Relaxed surfaces of MoTa7Si16 (P222)

Miller indices refer to the conventional cell with roughly a = 8.5 Å, b = 4.7 Å, c = 8.6 Å. A slab's termination, or an adsorbate's site, needn't be the most stable one. Unless it was free, the lattice is the bulk crystal's, which may come from another functional.

A (311) slab (4 Mo, 64 Si and 28 Ta atoms), relaxed in RPBE with the first 48 atoms held:
96
Lattice="9.92 0 0 2.9701 15.2335 0 0 0 22.8206" pbc="T T F"
Si 3.699 2.503 6.336
Si 2.409 5.155 6.292
Si 7.466 5.162 6.295
Si 5.196 10.101 6.346
Si 3.963 12.787 6.276
Si 8.923 12.763 6.273
Si 8.657 2.539 6.384
Si 10.148 10.107 6.365
Ta 4.851 0.068 6.578
Ta 9.809 0.09 6.576
Ta 6.326 7.667 6.56
Ta 11.285 7.687 6.588
Si 6.148 2.306 6.736
Si 2.684 9.903 6.745
Si 1.184 2.322 6.768
Si 3.842 7.146 6.771
Si 7.638 9.892 6.786
Si 5.329 14.785 6.811
Si 10.293 14.779 6.798
Si 8.801 7.159 6.887
Ta 4.959 4.737 7.046
Ta 11.415 12.347 7.044
Ta 6.453 12.351 7.042
Mo 9.899 4.749 7.107
Si 3.639 1.158 8.563
Si 8.597 1.166 8.568
Si 5.149 8.761 8.578
Si 10.057 8.773 8.587
Ta 2.487 3.611 8.676
Ta 7.433 3.631 8.689
Ta 3.971 11.226 8.677
Ta 8.919 11.247 8.691
Si 1.314 6.069 8.77
Si 6.289 6.112 8.799
Si 2.81 13.693 8.8
Si 7.763 13.698 8.803
Si 3.802 5.84 9.152
Si 8.762 5.829 9.168
Si 10.247 13.449 9.163
Si 5.287 13.451 9.161
Ta 1.158 0.679 9.274
Ta 6.118 0.679 9.274
Ta 2.643 8.296 9.274
Mo 7.603 8.296 9.274
Si 4.96 3.143 9.385
Si 9.92 3.141 9.387
Si 6.445 10.763 9.38
Si 11.405 10.752 9.396
Si 1.326 4.626 10.998
Si 6.28 4.624 11.014
Si 2.839 12.236 11.006
Si 7.747 12.233 11.006
Ta 5.152 7.106 11.114
Ta 10.11 7.089 11.099
Ta 6.653 14.715 11.099
Ta 11.599 14.701 11.078
Si 2.475 1.943 11.182
Si 7.433 1.935 11.191
Si 8.907 9.537 11.162
Si 3.952 9.581 11.194
Si 6.432 9.325 11.511
Si 11.389 9.313 11.54
Si 4.952 1.708 11.552
Si 9.913 1.678 11.568
Mo 5.292 11.774 11.594
Ta 3.798 4.176 11.662
Ta 8.76 4.175 11.663
Ta 10.249 11.781 11.656
Si 4.173 14.255 11.739
Si 2.673 6.637 11.765
Si 7.647 6.624 11.757
Si 9.133 14.226 11.751
Ta 1.328 3.049 13.305
Ta 6.295 3.026 13.323
Ta 7.761 10.639 13.287
Ta 2.782 10.66 13.31
Si 7.421 0.587 13.501
Si 8.887 8.225 13.51
Mo 9.882 0.052 13.647
Si 2.407 0.592 13.552
Si 5.099 5.469 13.621
Si 10.056 5.48 13.619
Si 3.923 8.245 13.56
Si 6.546 13.034 13.607
Si 11.557 13.115 13.578
Ta 4.899 0.073 13.734
Ta 6.388 7.716 13.722
Ta 11.361 7.721 13.759
Si 8.805 2.567 14.048
Si 2.596 5.286 13.994
Si 7.553 5.287 13.984
Si 5.285 10.326 13.992
Si 4.089 12.909 13.963
Si 9.036 12.898 13.958
Si 3.808 2.608 14.069
Si 10.234 10.24 14.07

A (311) slab with H added as an adsorbate (1 H, 4 Mo, 64 Si and 28 Ta atoms), relaxed in RPBE with the first 48 atoms held:
97
Lattice="9.92 0 0 2.9701 15.2335 0 0 0 22.8206" pbc="T T F"
Si 3.798 2.596 6.274
Si 8.796 2.558 6.299
Si 2.583 5.277 6.348
Si 10.233 10.228 6.272
Si 5.28 10.3 6.318
Si 7.54 5.274 6.354
Si 4.071 12.905 6.355
Si 9.026 12.893 6.366
Ta 4.891 0.075 6.584
Ta 6.384 7.705 6.597
Ta 11.354 7.713 6.586
Mo 9.868 0.054 6.688
Si 5.09 5.465 6.741
Si 10.047 5.478 6.746
Si 6.544 13.042 6.726
Si 2.399 0.584 6.811
Si 7.411 0.582 6.841
Si 3.92 8.233 6.797
Si 8.883 8.216 6.841
Si 11.547 13.116 6.776
Ta 1.319 3.045 7.043
Ta 6.286 3.019 7.03
Ta 7.761 10.634 7.046
Ta 2.783 10.653 7.032
Si 2.643 6.611 8.573
Si 7.603 6.61 8.571
Si 4.128 14.232 8.578
Si 9.088 14.221 8.563
Ta 3.802 4.148 8.684
Ta 8.762 4.148 8.684
Mo 5.287 11.765 8.684
Ta 10.247 11.765 8.684
Si 4.96 1.684 8.795
Si 9.92 1.686 8.798
Si 6.445 9.298 8.79
Si 11.405 9.309 8.806
Si 2.476 1.934 9.155
Si 7.444 1.928 9.158
Si 8.918 9.538 9.188
Si 3.972 9.581 9.159
Ta 5.116 7.1 9.269
Ta 10.09 7.08 9.282
Ta 6.602 14.715 9.267
Ta 11.575 14.695 9.281
Si 1.323 4.627 9.396
Si 6.281 4.635 9.39
Si 2.833 12.23 9.38
Si 7.741 12.242 9.372
Si 4.963 3.147 10.993
Si 9.918 3.163 11.024
Mo 7.564 8.301 11.048
Si 6.439 10.754 10.99
Si 11.4 10.755 11.007
Ta 1.12 0.675 11.106
Ta 6.083 0.673 11.099
Ta 2.61 8.295 11.113
Si 3.819 5.844 11.188
Si 8.766 5.83 11.158
Si 10.262 13.446 11.189
Si 5.291 13.453 11.191
Si 1.334 6.058 11.541
Si 6.322 6.107 11.549
Si 2.817 13.68 11.547
Si 7.782 13.684 11.534
Ta 2.496 3.597 11.631
Ta 7.433 3.609 11.648
Si 3.599 1.144 11.748
Ta 3.968 11.207 11.675
Ta 8.917 11.219 11.652
Si 8.553 1.151 11.77
Si 5.129 8.76 11.798
Si 9.997 8.751 11.765
Mo 9.89 4.75 13.223
Ta 4.951 4.733 13.285
Ta 6.444 12.349 13.295
Ta 11.402 12.338 13.309
Si 8.769 7.139 13.436
Si 3.813 7.131 13.506
Si 7.609 9.883 13.535
Si 5.321 14.778 13.529
Si 1.176 2.337 13.576
Si 6.136 2.309 13.615
Si 2.656 9.896 13.598
Si 10.287 14.772 13.562
Ta 4.841 0.069 13.747
Ta 9.801 0.095 13.761
Ta 11.257 7.677 13.753
Ta 6.315 7.662 13.932
Si 3.68 2.503 13.981
Si 8.641 2.541 13.963
Si 2.393 5.129 14.036
Si 7.451 5.125 14.032
Si 5.175 10.123 14.009
Si 10.112 10.095 13.973
Si 3.951 12.78 14.07
Si 8.907 12.756 14.069
H 6.997 8.054 15.558

A (311) slab with H added as an adsorbate (1 H, 4 Mo, 64 Si and 28 Ta atoms), relaxed in RPBE with the first 48 atoms held:
97
Lattice="9.92 0 0 2.9701 15.2335 0 0 0 22.8206" pbc="T T F"
Si 3.699 2.503 6.336
Si 2.409 5.155 6.292
Si 7.466 5.162 6.295
Si 5.196 10.101 6.346
Si 3.963 12.787 6.276
Si 8.923 12.763 6.273
Si 8.657 2.539 6.384
Si 10.148 10.107 6.365
Ta 4.851 0.068 6.578
Ta 9.809 0.09 6.576
Ta 6.326 7.667 6.56
Ta 11.285 7.687 6.588
Si 6.148 2.306 6.736
Si 2.684 9.903 6.745
Si 1.184 2.322 6.768
Si 3.842 7.146 6.771
Si 7.638 9.892 6.786
Si 5.329 14.785 6.811
Si 10.293 14.779 6.798
Si 8.801 7.159 6.887
Ta 4.959 4.737 7.046
Ta 11.415 12.347 7.044
Ta 6.453 12.351 7.042
Mo 9.899 4.749 7.107
Si 3.639 1.158 8.563
Si 8.597 1.166 8.568
Si 5.149 8.761 8.578
Si 10.057 8.773 8.587
Ta 2.487 3.611 8.676
Ta 7.433 3.631 8.689
Ta 3.971 11.226 8.677
Ta 8.919 11.247 8.691
Si 1.314 6.069 8.77
Si 6.289 6.112 8.799
Si 2.81 13.693 8.8
Si 7.763 13.698 8.803
Si 3.802 5.84 9.152
Si 8.762 5.829 9.168
Si 10.247 13.449 9.163
Si 5.287 13.451 9.161
Ta 1.158 0.679 9.274
Ta 6.118 0.679 9.274
Ta 2.643 8.296 9.274
Mo 7.603 8.296 9.274
Si 4.96 3.143 9.385
Si 9.92 3.141 9.387
Si 6.445 10.763 9.38
Si 11.405 10.752 9.396
Si 1.329 4.624 10.995
Si 6.281 4.623 11.012
Si 2.84 12.238 10.998
Si 7.751 12.238 10.995
Ta 5.151 7.112 11.104
Ta 10.112 7.087 11.059
Si 8.899 9.564 11.137
Ta 6.66 14.718 11.101
Ta 11.597 14.698 11.085
Si 2.481 1.941 11.183
Si 7.437 1.932 11.194
Si 3.958 9.591 11.181
Si 6.434 9.326 11.531
Si 11.39 9.297 11.535
Si 4.959 1.71 11.557
Si 9.917 1.68 11.569
Mo 5.295 11.785 11.572
Ta 3.804 4.18 11.668
Ta 8.76 4.175 11.675
Ta 10.26 11.77 11.67
Si 4.171 14.256 11.726
Si 2.672 6.644 11.774
Si 7.642 6.615 11.764
Si 9.134 14.207 11.76
Ta 1.34 3.048 13.31
Ta 6.307 3.035 13.327
Si 8.976 8.14 13.288
Ta 2.758 10.659 13.298
Ta 7.732 10.545 13.381
Si 2.408 0.585 13.531
Si 7.418 0.585 13.499
Si 3.965 8.271 13.498
Mo 9.882 0.041 13.649
Si 5.124 5.481 13.611
Si 10.083 5.476 13.616
Si 6.534 13.01 13.619
Si 11.549 13.108 13.591
Ta 4.895 0.048 13.732
Ta 11.405 7.726 13.796
Ta 6.457 7.76 13.804
Si 4.081 12.911 13.948
Si 2.618 5.282 13.993
Si 7.569 5.306 14.014
Si 5.229 10.457 13.974
Si 9.019 12.868 13.969
Si 3.82 2.58 14.075
Si 8.818 2.558 14.055
Si 10.23 10.199 14.077
H 7.464 9.197 14.795

A (311) slab with H added as an adsorbate (1 H, 4 Mo, 64 Si and 28 Ta atoms), relaxed in RPBE with the first 48 atoms held:
97
Lattice="9.92 0 0 2.9701 15.2335 0 0 0 22.8206" pbc="T T F"
Si 3.798 2.596 6.274
Si 8.796 2.558 6.299
Si 2.583 5.277 6.348
Si 10.233 10.228 6.272
Si 5.28 10.3 6.318
Si 7.54 5.274 6.354
Si 4.071 12.905 6.355
Si 9.026 12.893 6.366
Ta 4.891 0.075 6.584
Ta 6.384 7.705 6.597
Ta 11.354 7.713 6.586
Mo 9.868 0.054 6.688
Si 5.09 5.465 6.741
Si 10.047 5.478 6.746
Si 6.544 13.042 6.726
Si 2.399 0.584 6.811
Si 7.411 0.582 6.841
Si 3.92 8.233 6.797
Si 8.883 8.216 6.841
Si 11.547 13.116 6.776
Ta 1.319 3.045 7.043
Ta 6.286 3.019 7.03
Ta 7.761 10.634 7.046
Ta 2.783 10.653 7.032
Si 2.643 6.611 8.573
Si 7.603 6.61 8.571
Si 4.128 14.232 8.578
Si 9.088 14.221 8.563
Ta 3.802 4.148 8.684
Ta 8.762 4.148 8.684
Mo 5.287 11.765 8.684
Ta 10.247 11.765 8.684
Si 4.96 1.684 8.795
Si 9.92 1.686 8.798
Si 6.445 9.298 8.79
Si 11.405 9.309 8.806
Si 2.476 1.934 9.155
Si 7.444 1.928 9.158
Si 8.918 9.538 9.188
Si 3.972 9.581 9.159
Ta 5.116 7.1 9.269
Ta 10.09 7.08 9.282
Ta 6.602 14.715 9.267
Ta 11.575 14.695 9.281
Si 1.323 4.627 9.396
Si 6.281 4.635 9.39
Si 2.833 12.23 9.38
Si 7.741 12.242 9.372
Si 4.966 3.147 10.996
Si 9.918 3.167 11.026
Si 6.427 10.751 10.997
Si 11.384 10.756 11.002
Ta 1.125 0.682 11.107
Ta 6.083 0.668 11.099
Ta 2.609 8.304 11.104
Mo 7.56 8.302 11.058
Si 3.812 5.843 11.187
Si 8.761 5.832 11.16
Si 10.261 13.44 11.187
Si 5.297 13.45 11.189
Si 1.334 6.062 11.542
Si 6.305 6.111 11.541
Si 2.82 13.687 11.533
Si 7.781 13.679 11.538
Ta 2.499 3.595 11.632
Ta 3.949 11.224 11.623
Ta 7.433 3.613 11.661
Ta 8.905 11.213 11.67
Si 3.602 1.143 11.754
Si 8.555 1.155 11.768
Si 5.113 8.736 11.804
Si 10 8.749 11.768
Mo 9.897 4.754 13.225
Ta 4.957 4.731 13.291
Ta 6.444 12.339 13.31
Ta 11.423 12.339 13.298
Si 8.792 7.137 13.434
Si 3.833 7.109 13.515
Si 5.326 14.773 13.529
Si 1.186 2.336 13.583
Si 6.14 2.301 13.62
Si 2.725 9.91 13.629
Si 7.639 9.865 13.555
Si 10.294 14.768 13.553
Ta 4.847 0.063 13.75
Ta 9.808 0.094 13.754
Ta 6.316 7.666 13.848
Ta 11.28 7.678 13.756
Si 3.687 2.496 13.991
Si 8.654 2.535 13.957
Si 2.401 5.127 14.042
Si 7.455 5.145 14.048
Si 5.184 10.119 13.998
Si 10.165 10.101 13.983
Si 8.919 12.749 14.072
Si 3.96 12.76 14.061
H 5.532 8.826 15.164

A (311) slab with N added as an adsorbate (4 Mo, 1 N, 64 Si and 28 Ta atoms), relaxed in RPBE with the first 48 atoms held:
97
Lattice="9.92 0 0 2.9701 15.2335 0 0 0 22.8206" pbc="T T F"
Si 3.798 2.596 6.274
Si 8.796 2.558 6.299
Si 2.583 5.277 6.348
Si 10.233 10.228 6.272
Si 5.28 10.3 6.318
Si 7.54 5.274 6.354
Si 4.071 12.905 6.355
Si 9.026 12.893 6.366
Ta 4.891 0.075 6.584
Ta 6.384 7.705 6.597
Ta 11.354 7.713 6.586
Mo 9.868 0.054 6.688
Si 5.09 5.465 6.741
Si 10.047 5.478 6.746
Si 6.544 13.042 6.726
Si 2.399 0.584 6.811
Si 7.411 0.582 6.841
Si 3.92 8.233 6.797
Si 8.883 8.216 6.841
Si 11.547 13.116 6.776
Ta 1.319 3.045 7.043
Ta 6.286 3.019 7.03
Ta 7.761 10.634 7.046
Ta 2.783 10.653 7.032
Si 2.643 6.611 8.573
Si 7.603 6.61 8.571
Si 4.128 14.232 8.578
Si 9.088 14.221 8.563
Ta 3.802 4.148 8.684
Ta 8.762 4.148 8.684
Mo 5.287 11.765 8.684
Ta 10.247 11.765 8.684
Si 4.96 1.684 8.795
Si 9.92 1.686 8.798
Si 6.445 9.298 8.79
Si 11.405 9.309 8.806
Si 2.476 1.934 9.155
Si 7.444 1.928 9.158
Si 8.918 9.538 9.188
Si 3.972 9.581 9.159
Ta 5.116 7.1 9.269
Ta 10.09 7.08 9.282
Ta 6.602 14.715 9.267
Ta 11.575 14.695 9.281
Si 1.323 4.627 9.396
Si 6.281 4.635 9.39
Si 2.833 12.23 9.38
Si 7.741 12.242 9.372
Si 4.946 3.15 10.994
Si 9.901 3.172 11.031
Si 6.443 10.758 10.99
Si 11.402 10.762 11.003
Ta 1.116 0.682 11.114
Ta 6.075 0.672 11.107
Si 8.765 5.805 11.129
Ta 2.627 8.296 11.078
Mo 7.589 8.31 11.051
Si 3.808 5.816 11.162
Si 10.256 13.441 11.191
Si 5.289 13.456 11.195
Si 1.331 6.076 11.527
Si 6.308 6.135 11.546
Si 7.777 13.676 11.544
Ta 2.474 3.594 11.624
Si 2.811 13.685 11.552
Ta 7.401 3.617 11.683
Ta 3.971 11.206 11.674
Ta 8.913 11.21 11.675
Si 3.596 1.153 11.753
Si 8.549 1.17 11.791
Si 5.135 8.758 11.782
Si 10.036 8.755 11.771
Mo 9.937 4.773 13.222
Si 3.764 7.194 13.289
Si 8.778 7.166 13.309
Ta 6.434 12.325 13.307
Ta 11.4 12.332 13.315
Ta 4.986 4.81 13.379
Si 5.316 14.766 13.52
Si 1.189 2.344 13.596
Si 6.136 2.268 13.613
Si 7.601 9.844 13.562
Si 2.668 9.904 13.616
Si 10.285 14.765 13.563
Ta 4.834 0.07 13.748
Ta 9.8 0.099 13.774
Ta 11.244 7.661 13.796
Ta 6.281 7.541 13.899
Si 3.686 2.532 13.989
Si 8.653 2.508 14.043
Si 2.411 5.118 14.045
Si 5.174 10.081 14.039
Si 10.128 10.086 13.991
Si 7.654 4.972 14.077
Si 3.943 12.775 14.077
Si 8.901 12.761 14.081
N 6.259 5.702 14.846

A (311) slab with N added as an adsorbate (4 Mo, 1 N, 64 Si and 28 Ta atoms), relaxed in RPBE with the first 48 atoms held:
97
Lattice="9.92 0 0 2.9701 15.2335 0 0 0 22.8206" pbc="T T F"
Si 3.699 2.503 6.336
Si 2.409 5.155 6.292
Si 7.466 5.162 6.295
Si 5.196 10.101 6.346
Si 3.963 12.787 6.276
Si 8.923 12.763 6.273
Si 8.657 2.539 6.384
Si 10.148 10.107 6.365
Ta 4.851 0.068 6.578
Ta 9.809 0.09 6.576
Ta 6.326 7.667 6.56
Ta 11.285 7.687 6.588
Si 6.148 2.306 6.736
Si 2.684 9.903 6.745
Si 1.184 2.322 6.768
Si 3.842 7.146 6.771
Si 7.638 9.892 6.786
Si 5.329 14.785 6.811
Si 10.293 14.779 6.798
Si 8.801 7.159 6.887
Ta 4.959 4.737 7.046
Ta 11.415 12.347 7.044
Ta 6.453 12.351 7.042
Mo 9.899 4.749 7.107
Si 3.639 1.158 8.563
Si 8.597 1.166 8.568
Si 5.149 8.761 8.578
Si 10.057 8.773 8.587
Ta 2.487 3.611 8.676
Ta 7.433 3.631 8.689
Ta 3.971 11.226 8.677
Ta 8.919 11.247 8.691
Si 1.314 6.069 8.77
Si 6.289 6.112 8.799
Si 2.81 13.693 8.8
Si 7.763 13.698 8.803
Si 3.802 5.84 9.152
Si 8.762 5.829 9.168
Si 10.247 13.449 9.163
Si 5.287 13.451 9.161
Ta 1.158 0.679 9.274
Ta 6.118 0.679 9.274
Ta 2.643 8.296 9.274
Mo 7.603 8.296 9.274
Si 4.96 3.143 9.385
Si 9.92 3.141 9.387
Si 6.445 10.763 9.38
Si 11.405 10.752 9.396
Si 1.32 4.619 10.992
Si 6.273 4.617 11.012
Si 2.863 12.228 10.998
Si 7.772 12.24 10.987
Ta 5.133 7.101 11.08
Ta 10.095 7.086 11.077
Si 8.921 9.564 11.12
Ta 6.661 14.714 11.108
Ta 11.607 14.691 11.088
Si 2.481 1.94 11.184
Si 7.439 1.922 11.198
Si 3.966 9.592 11.164
Si 6.446 9.299 11.507
Si 11.394 9.295 11.517
Si 4.958 1.712 11.559
Si 9.921 1.674 11.575
Mo 5.336 11.753 11.648
Ta 3.798 4.182 11.674
Ta 8.755 4.17 11.668
Ta 10.278 11.778 11.651
Si 2.657 6.625 11.777
Si 7.618 6.604 11.78
Si 4.179 14.234 11.762
Si 9.14 14.214 11.757
Ta 6.307 3.041 13.331
Ta 1.337 3.052 13.313
Si 8.952 8.173 13.263
Ta 2.745 10.646 13.294
Si 3.924 8.234 13.353
Ta 7.741 10.561 13.369
Si 7.43 0.596 13.501
Si 2.414 0.6 13.552
Si 5.116 5.488 13.627
Si 10.056 5.452 13.643
Si 6.539 13.087 13.597
Si 11.544 13.107 13.598
Mo 9.888 0.042 13.669
Ta 4.909 0.068 13.733
Ta 11.371 7.715 13.798
Ta 6.431 7.822 13.864
Si 2.6 5.287 14.001
Si 7.561 5.304 14.038
Si 4.071 12.935 14.043
Si 9.029 12.878 13.981
Si 3.822 2.596 14.082
Si 8.818 2.572 14.06
Si 10.242 10.243 14.081
Si 5.105 10.486 14.066
N 6.476 9.686 14.801
